Relaxed structures from a DFT study of these cases:
- a single W adatom on θ-TaN(0001), with a full layer of NH in the places of the next N
- a 2-atom W cluster on θ-TaN(0001), with a full layer of NH in the places of the next N
- a 3-atom W cluster on θ-TaN(0001), with a full layer of NH in the places of the next N
- a 4-atom W cluster on θ-TaN(0001), with a full layer of NH in the places of the next N
- a 5-atom W cluster on θ-TaN(0001), with a full layer of NH in the places of the next N
- a 6-atom W cluster on θ-TaN(0001), with a full layer of NH in the places of the next N

They can include metastable forms and reference structures, such as a clean host or a free molecule. Learned potentials proposed many of the starting structures, and made any amorphous part.

A slab (H12N48Ta48W6), relaxed in RPBE with the first 36 atoms held:
114
Lattice="10.1499 0 0 -5.0749 8.79 0 0 0 29.4" pbc="T T F"
Ta 0 0 2
Ta 5.075 0 2
Ta 2.537 1.465 2
Ta 7.612 1.465 2
Ta 0 2.93 2
Ta 5.075 2.93 2
Ta -2.538 4.395 2
Ta 2.537 4.395 2
Ta 0 5.86 2
Ta 5.075 5.86 2
Ta -2.538 7.325 2
Ta 2.537 7.325 2
N 3.383 0 3.44
N 8.458 0 3.44
N 0.846 1.465 3.44
N 5.921 1.465 3.44
N -1.692 2.93 3.44
N 3.383 2.93 3.44
N 0.846 4.395 3.44
N 5.921 4.395 3.44
N -1.692 5.86 3.44
N 3.383 5.86 3.44
N -4.229 7.325 3.44
N 0.846 7.325 3.44
Ta 0 0 4.88
Ta 5.075 0 4.88
Ta 2.537 1.465 4.88
Ta 7.612 1.465 4.88
Ta 0 2.93 4.88
Ta 5.075 2.93 4.88
Ta -2.538 4.395 4.88
Ta 2.537 4.395 4.88
Ta 0 5.86 4.88
Ta 5.075 5.86 4.88
Ta -2.538 7.325 4.88
Ta 2.537 7.325 4.88
N 3.382 0.001 6.345
N 8.456 0.003 6.339
N 0.849 1.464 6.338
N 5.92 1.466 6.344
N 3.385 2.926 6.344
N 8.455 2.929 6.338
N 0.847 4.396 6.336
N 5.92 4.392 6.339
N -1.693 5.863 6.34
N 3.382 5.859 6.336
N -4.226 7.327 6.338
N 0.845 7.326 6.339
Ta -0.001 0.002 7.807
Ta 5.075 0.001 7.808
Ta 2.54 1.463 7.826
Ta 7.608 1.465 7.821
Ta -0.001 2.929 7.8
Ta 5.075 2.927 7.825
Ta -2.539 4.396 7.809
Ta 2.54 4.39 7.81
Ta -0.002 5.86 7.807
Ta 5.076 5.86 7.8
Ta -2.537 7.328 7.823
Ta 2.538 7.326 7.807
N 0.852 1.455 9.243
N 8.442 2.931 9.244
N 0.85 4.409 9.236
N 5.926 4.383 9.246
N 3.368 5.864 9.238
N -4.224 7.34 9.243
N 0.852 7.317 9.235
N 8.447 0.004 9.253
N 5.918 1.461 9.263
N 3.395 2.915 9.276
N -1.691 5.871 9.255
N -1.688 8.789 9.266
Ta 10.114 0.01 10.704
Ta 0.001 2.945 10.68
Ta -2.53 4.429 10.71
Ta 2.55 4.37 10.714
Ta 0 5.848 10.727
Ta 5.061 5.864 10.679
Ta 2.553 7.325 10.731
Ta 0.013 8.753 10.693
Ta 2.502 1.429 10.804
Ta 7.611 1.513 10.801
Ta 5.117 2.935 10.797
Ta -2.58 7.35 10.807
N 0.764 1.507 11.971
N -1.612 3 11.966
N 0.858 4.372 11.962
N 5.922 4.475 11.969
N 3.4 5.835 11.961
N 5.817 7.292 11.965
N 8.431 0.003 12.144
N 3.387 2.914 12.134
N -1.685 5.878 12.155
N 1.016 7.06 12.275
N 6.325 1.967 12.593
N -2.342 8.726 12.574
H 1.42 6.305 12.853
H 4.054 8.755 12.894
W 4.404 1.189 13.047
H 0.745 1.6 12.984
H -1.524 2.946 12.979
H 3.113 3.386 13.003
H 0.771 4.339 12.978
H 5.853 4.543 12.981
H -1.911 5.273 12.953
H 3.48 5.881 12.977
H 5.802 7.195 12.978
H 6.713 2.731 13.145
H -3.184 8.765 13.147
W -0.767 7.485 13.296
W 6.655 0.038 13.42
W 4.777 0.64 15.524
W 0.247 7.146 15.585
W 7.134 0.044 15.829
